Relaxed structures: Pm-3m TmAu(110) on Im-3m W(110)

3 cells of TmAu(110) on 8 of W(110), with [1-11] along [001]; the film is strained by +3.9% and +3.9% in the plane and −3.8% along its normal. The learned potential PET-MAD placed the film on the substrate, for up to three pairs of terminations. DFT then relaxed up to 6 Å on each side of the interface, with the rest of the substrate held and the rest of the film rigid, and the same atoms of each slab alone.

The strained slab of Pm-3m TmAu(110) alone (15 Au and 15 Tm atoms), relaxed in r2SCAN+rVV10:
30
Lattice="3.6475 5.1584 0 -7.295 5.1584 0 0 0 23.04" pbc="T T F"
Tm 0.293 2.99 6.81
Tm -5.785 4.71 6.808
Tm -0.921 6.428 6.809
Au -2.747 3.85 6.946
Au 2.113 5.569 6.946
Au -3.964 7.289 6.946
Au 0.895 1.264 9.12
Au -0.318 4.709 9.122
Au -1.533 8.15 9.119
Tm -2.139 2.13 9.164
Tm -3.355 5.569 9.163
Tm -4.57 9.008 9.163
Tm 0.297 2.989 11.508
Au -2.742 3.848 11.508
Tm -5.782 4.708 11.508
Au 2.121 5.568 11.508
Tm -0.919 6.428 11.508
Au -3.958 7.287 11.508
Tm -2.142 2.132 13.976
Tm 2.721 3.852 13.976
Tm -3.358 5.571 13.976
Au 0.895 1.271 14.098
Au -0.321 4.71 14.098
Au -1.536 8.149 14.098
Au -2.754 3.857 16.266
Au 2.109 5.577 16.266
Au -3.97 7.296 16.266
Tm 0.291 2.996 16.49
Tm -5.788 4.715 16.49
Tm -0.925 6.435 16.49
